Relaxed structures from a DFT study of a vacancy of N at the 180° domain wall on (10-10) in wurtzite GaN

They can include metastable forms and reference structures, such as a clean host or a free molecule. Learned potentials proposed many of the starting structures, and made any amorphous part.

The defect with the wall at one place (Ga108N107, charge +3), relaxed in r2SCAN+rVV10:
215
Lattice="10.3488 0 0 0 9.5308 0 0.0003 1.5883 24.8542" pbc="T T T"
N 2.861 2.296 0.975
Ga 4.839 2.296 0.978
N 8.035 2.296 0.976
Ga 10.013 2.295 0.979
N 2.861 5.473 0.975
Ga 4.839 5.473 0.978
N 8.035 5.473 0.975
Ga 10.013 5.473 0.979
N 2.861 8.65 0.975
Ga 4.839 8.65 0.978
N 8.036 8.65 0.975
Ga 10.013 8.65 0.978
Ga 2.235 0.707 1.845
Ga 7.408 0.707 1.845
Ga 2.235 3.884 1.845
Ga 7.408 3.884 1.844
Ga 2.235 7.061 1.845
Ga 7.408 7.061 1.844
N 0.296 0.707 1.863
N 5.47 0.707 1.863
N 0.296 3.884 1.863
N 5.47 3.884 1.863
N 0.296 7.061 1.863
N 5.47 7.061 1.863
N 2.877 0.707 3.696
Ga 4.821 0.707 3.688
N 8.051 0.707 3.696
Ga 9.995 0.707 3.686
N 2.877 3.884 3.696
Ga 4.821 3.884 3.688
N 8.052 3.885 3.696
Ga 9.995 3.883 3.685
N 2.877 7.061 3.696
Ga 4.821 7.061 3.688
N 8.052 7.061 3.696
Ga 9.995 7.062 3.685
N 0.292 2.295 4.607
Ga 2.241 2.296 4.59
N 5.466 2.296 4.609
Ga 7.413 2.297 4.588
N 0.294 5.473 4.604
Ga 2.243 5.473 4.59
N 5.466 5.473 4.608
Ga 7.413 5.473 4.588
N 0.292 8.65 4.607
Ga 2.241 8.649 4.59
N 5.466 8.649 4.609
Ga 7.413 8.649 4.588
N 2.878 2.295 6.447
Ga 4.825 2.297 6.422
N 8.053 2.298 6.446
Ga 9.998 2.293 6.415
N 2.88 5.473 6.448
Ga 4.827 5.473 6.42
N 8.055 5.473 6.448
Ga 10 5.473 6.409
N 2.878 8.65 6.447
Ga 4.825 8.649 6.422
N 8.053 8.648 6.446
Ga 9.998 8.652 6.415
Ga 2.24 0.707 7.331
Ga 7.405 0.707 7.319
N 0.297 3.883 7.35
Ga 2.248 3.884 7.335
Ga 7.408 3.885 7.33
N 0.297 7.062 7.35
Ga 2.248 7.062 7.335
Ga 7.408 7.06 7.33
N 0.291 0.707 7.359
N 5.462 0.707 7.358
N 5.464 3.885 7.359
N 5.464 7.06 7.359
Ga 9.979 0.707 9.147
Ga 9.996 3.914 9.132
Ga 9.996 7.031 9.132
N 2.871 0.707 9.2
Ga 4.819 0.707 9.163
N 8.046 0.707 9.19
N 2.872 3.883 9.204
Ga 4.822 3.896 9.167
N 8.056 3.884 9.203
Ga 4.822 7.05 9.167
N 2.872 7.063 9.204
N 8.056 7.061 9.203
Ga 7.383 2.292 10.049
Ga 7.383 8.654 10.049
N 0.298 2.279 10.104
Ga 2.257 2.292 10.087
N 5.456 2.297 10.099
N 0.286 5.473 10.121
Ga 2.241 5.473 10.093
N 5.459 5.473 10.116
Ga 7.399 5.473 10.092
N 5.456 8.648 10.099
N 0.298 8.666 10.104
Ga 2.257 8.654 10.087
Ga 9.877 2.582 11.765
Ga 9.877 8.363 11.765
N 2.886 2.307 11.949
Ga 4.867 2.341 11.919
N 2.877 5.473 11.948
Ga 4.822 5.473 11.944
N 8.068 5.473 11.949
Ga 10 5.473 11.947
N 2.886 8.638 11.949
Ga 4.867 8.604 11.919
N 8.036 2.287 11.95
N 8.036 8.658 11.95
N 5.449 3.895 12.848
N 5.449 7.051 12.848
N 0.29 3.875 12.855
Ga 2.284 3.893 12.851
Ga 7.41 3.909 12.862
Ga 7.41 7.036 12.862
N 0.29 7.07 12.855
Ga 2.284 7.053 12.851
Ga 2.747 10.238 12.908
N 5.366 10.238 12.853
Ga 7.394 10.238 12.853
N 2.293 10.238 14.734
Ga 0.346 3.896 14.817
N 2.31 3.889 14.777
Ga 5.51 3.889 14.806
N 7.492 3.884 14.783
Ga 0.346 7.049 14.817
N 2.31 7.056 14.777
Ga 5.51 7.056 14.806
N 7.492 7.061 14.783
Ga 5.521 10.238 14.824
N 7.488 10.238 14.769
Ga 0.443 10.238 15.134
Ga 2.957 2.342 15.7
N 4.876 2.294 15.672
Ga 8.091 2.298 15.681
N 10.047 2.309 15.677
Ga 2.946 5.473 15.687
N 4.879 5.473 15.674
Ga 8.108 5.473 15.688
N 10.051 5.473 15.674
Ga 2.957 8.603 15.7
Ga 8.091 8.647 15.681
N 10.047 8.636 15.677
N 4.876 8.651 15.672
N 2.292 2.29 17.498
Ga 5.529 2.296 17.544
N 7.474 2.294 17.502
Ga 0.356 5.473 17.538
N 2.298 5.473 17.502
Ga 5.527 5.473 17.535
N 7.471 5.473 17.505
Ga 5.529 8.649 17.544
N 2.292 8.655 17.498
N 7.474 8.651 17.502
Ga 0.354 2.317 17.595
Ga 0.354 8.628 17.595
Ga 2.939 3.89 18.445
N 4.882 3.884 18.419
Ga 8.098 3.888 18.442
N 10.049 3.896 18.429
N 10.049 7.049 18.429
Ga 2.939 7.055 18.445
N 4.882 7.061 18.419
Ga 8.098 7.058 18.442
Ga 2.943 10.238 18.446
N 4.884 10.238 18.419
Ga 8.101 10.238 18.443
N 10.056 10.238 18.421
Ga 0.346 3.888 20.292
N 2.293 3.883 20.254
Ga 5.52 3.884 20.28
N 7.467 3.884 20.257
Ga 0.346 7.057 20.292
N 2.293 7.062 20.254
Ga 5.52 7.061 20.28
N 7.467 7.061 20.257
Ga 0.347 10.238 20.292
N 2.294 10.238 20.253
Ga 5.521 10.238 20.282
N 7.469 10.238 20.256
Ga 2.94 2.296 21.18
N 4.882 2.296 21.17
Ga 8.111 2.296 21.18
N 10.056 2.296 21.171
Ga 2.939 5.473 21.18
N 4.882 5.473 21.169
Ga 8.109 5.473 21.18
N 10.054 5.473 21.176
Ga 2.94 8.649 21.18
N 4.882 8.65 21.17
Ga 8.111 8.649 21.18
N 10.056 8.648 21.171
Ga 0.35 2.296 23.028
N 2.288 2.295 23.001
Ga 5.524 2.296 23.025
N 7.463 2.296 23.002
Ga 0.35 5.473 23.03
N 2.288 5.473 23.001
Ga 5.524 5.473 23.025
N 7.462 5.473 23.003
Ga 0.35 8.649 23.028
N 2.288 8.65 23.001
Ga 5.524 8.649 23.025
N 7.463 8.649 23.002
Ga 2.919 3.884 23.89
N 4.896 3.884 23.89
Ga 8.092 3.884 23.891
N 10.07 3.884 23.892
Ga 2.919 7.061 23.89
N 4.896 7.061 23.89
Ga 8.092 7.061 23.891
N 10.071 7.061 23.892
Ga 2.919 10.238 23.89
N 4.897 10.238 23.89
Ga 8.092 10.238 23.891
N 10.071 10.238 23.891

The defect with the wall at one place (Ga108N107, charge +3), relaxed in r2SCAN+rVV10:
215
Lattice="10.3488 0 0 0 9.5308 0 0.0003 1.5883 24.8542" pbc="T T T"
N 2.864 2.295 0.973
Ga 4.842 2.295 0.98
N 8.039 2.295 0.973
Ga 10.016 2.295 0.978
N 2.864 5.473 0.973
Ga 4.842 5.473 0.98
N 8.039 5.472 0.973
Ga 10.016 5.473 0.979
N 2.864 8.649 0.973
Ga 4.842 8.649 0.98
N 8.039 8.649 0.973
Ga 10.016 8.649 0.977
Ga 2.236 0.707 1.842
Ga 7.409 0.707 1.842
Ga 2.236 3.884 1.841
Ga 7.409 3.884 1.841
Ga 2.236 7.061 1.841
Ga 7.409 7.061 1.841
N 0.297 0.707 1.863
N 5.471 0.707 1.865
N 0.297 3.884 1.862
N 5.471 3.884 1.864
N 0.297 7.061 1.862
N 5.471 7.061 1.864
N 2.873 0.707 3.694
Ga 4.816 0.707 3.688
N 8.047 0.707 3.695
Ga 9.99 0.707 3.684
N 2.873 3.884 3.694
Ga 4.817 3.884 3.687
N 8.048 3.884 3.694
Ga 9.991 3.882 3.683
N 2.873 7.061 3.694
Ga 4.817 7.061 3.687
N 8.048 7.061 3.694
Ga 9.991 7.062 3.683
N 0.286 2.295 4.606
Ga 2.235 2.295 4.586
N 5.459 2.295 4.609
Ga 7.406 2.296 4.585
N 0.287 5.472 4.602
Ga 2.236 5.472 4.585
N 5.46 5.472 4.607
Ga 7.407 5.472 4.585
N 0.286 8.65 4.606
Ga 2.235 8.649 4.586
N 5.459 8.649 4.609
Ga 7.406 8.649 4.585
N 2.867 2.295 6.444
Ga 4.814 2.296 6.42
N 8.042 2.297 6.445
Ga 9.987 2.292 6.413
N 2.87 5.472 6.443
Ga 4.817 5.472 6.419
N 8.044 5.472 6.446
Ga 9.988 5.472 6.405
N 2.867 8.65 6.444
Ga 4.814 8.649 6.42
N 8.042 8.648 6.445
Ga 9.987 8.652 6.413
Ga 2.227 0.707 7.326
Ga 7.394 0.707 7.319
N 0.285 3.883 7.347
Ga 2.235 3.885 7.329
Ga 7.396 3.885 7.328
N 0.284 7.061 7.347
Ga 2.235 7.06 7.329
Ga 7.396 7.059 7.328
N 0.277 0.707 7.36
N 5.45 0.707 7.359
N 5.452 3.884 7.359
N 5.452 7.06 7.359
Ga 9.963 0.707 9.149
Ga 9.978 3.913 9.127
Ga 9.978 7.031 9.127
N 2.855 0.707 9.194
Ga 4.803 0.707 9.162
N 8.029 0.707 9.191
N 2.857 3.885 9.196
Ga 4.806 3.895 9.165
N 8.039 3.884 9.2
Ga 4.806 7.05 9.165
N 2.857 7.059 9.196
N 8.039 7.061 9.2
N 0.282 2.282 10.104
Ga 2.241 2.296 10.077
N 5.438 2.297 10.102
Ga 7.368 2.292 10.053
N 0.268 5.472 10.12
Ga 2.226 5.472 10.094
N 5.444 5.472 10.117
Ga 7.386 5.472 10.095
Ga 2.241 8.649 10.077
N 5.438 8.647 10.102
N 0.282 8.663 10.104
Ga 7.368 8.652 10.053
Ga 9.855 2.597 11.761
Ga 9.855 8.348 11.761
N 2.861 2.312 11.938
Ga 4.865 2.329 11.925
N 8.013 2.298 11.947
N 2.849 5.472 11.948
Ga 4.802 5.472 11.935
Ga 9.983 5.472 11.941
N 2.861 8.633 11.938
Ga 4.865 8.616 11.925
N 8.013 8.647 11.947
N 8.041 5.472 11.951
N 0.281 3.876 12.886
Ga 2.24 3.894 12.875
N 5.438 3.894 12.876
Ga 7.367 3.912 12.888
Ga 2.24 7.05 12.875
Ga 7.367 7.033 12.888
N 0.281 7.068 12.886
N 5.438 7.05 12.876
Ga 2.669 10.238 12.868
N 5.431 10.238 12.874
Ga 7.396 10.238 12.87
N 2.866 3.883 14.696
Ga 4.808 3.895 14.735
N 8.042 3.886 14.697
Ga 9.969 3.895 14.745
Ga 4.808 7.05 14.735
Ga 9.969 7.049 14.745
N 2.866 7.061 14.696
N 8.042 7.058 14.697
N 2.88 10.238 14.722
N 8.025 10.238 14.712
Ga 4.865 10.238 14.773
Ga 9.848 10.238 15.157
N 0.288 2.311 15.595
Ga 2.274 2.31 15.619
N 5.431 2.308 15.612
Ga 7.388 2.333 15.617
N 0.273 5.472 15.592
Ga 2.255 5.472 15.61
N 5.444 5.472 15.602
Ga 7.418 5.472 15.617
N 0.288 8.633 15.595
Ga 2.274 8.634 15.619
N 5.431 8.636 15.612
Ga 7.388 8.612 15.617
N 2.339 2.297 17.532
N 7.504 2.296 17.529
N 2.326 5.472 17.527
N 7.503 5.472 17.531
N 2.339 8.648 17.532
N 7.504 8.649 17.529
Ga 0.384 2.315 17.62
Ga 5.522 2.299 17.585
Ga 0.352 5.472 17.566
Ga 5.523 5.472 17.569
Ga 0.384 8.629 17.62
Ga 5.522 8.646 17.585
Ga 2.962 3.893 18.438
N 4.896 3.887 18.433
Ga 8.126 3.886 18.434
N 10.067 3.892 18.431
Ga 2.962 7.051 18.438
N 4.896 7.057 18.433
Ga 8.126 7.059 18.434
N 10.067 7.053 18.431
Ga 2.964 10.237 18.44
N 4.896 10.238 18.431
Ga 8.123 10.238 18.435
N 10.071 10.238 18.409
Ga 0.37 3.889 20.297
N 2.314 3.884 20.254
Ga 5.544 3.886 20.293
N 7.489 3.884 20.255
Ga 0.37 7.055 20.297
N 2.314 7.06 20.254
Ga 5.544 7.059 20.293
N 7.489 7.061 20.255
Ga 0.369 10.238 20.295
N 2.312 10.238 20.253
Ga 5.545 10.238 20.295
N 7.491 10.238 20.254
Ga 2.956 2.296 21.178
N 4.9 2.296 21.173
Ga 8.128 2.297 21.178
N 10.074 2.296 21.169
Ga 2.956 5.472 21.18
N 4.9 5.472 21.175
Ga 8.127 5.472 21.178
N 10.072 5.472 21.177
Ga 2.956 8.648 21.178
N 4.9 8.649 21.173
Ga 8.128 8.648 21.178
N 10.074 8.649 21.169
Ga 0.364 2.295 23.028
N 2.301 2.295 22.999
Ga 5.537 2.295 23.029
N 7.476 2.295 22.999
Ga 0.363 5.472 23.032
N 2.301 5.472 23.001
Ga 5.537 5.472 23.031
N 7.476 5.472 23.001
Ga 0.364 8.649 23.029
N 2.301 8.649 22.999
Ga 5.537 8.649 23.029
N 7.476 8.649 23
Ga 2.93 3.883 23.889
N 4.907 3.883 23.893
Ga 8.103 3.884 23.889
N 10.081 3.883 23.891
Ga 2.93 7.061 23.889
N 4.907 7.061 23.893
Ga 8.103 7.061 23.889
N 10.081 7.062 23.891
Ga 2.93 10.238 23.888
N 4.908 10.238 23.892
Ga 8.103 10.238 23.888
N 10.081 10.238 23.89
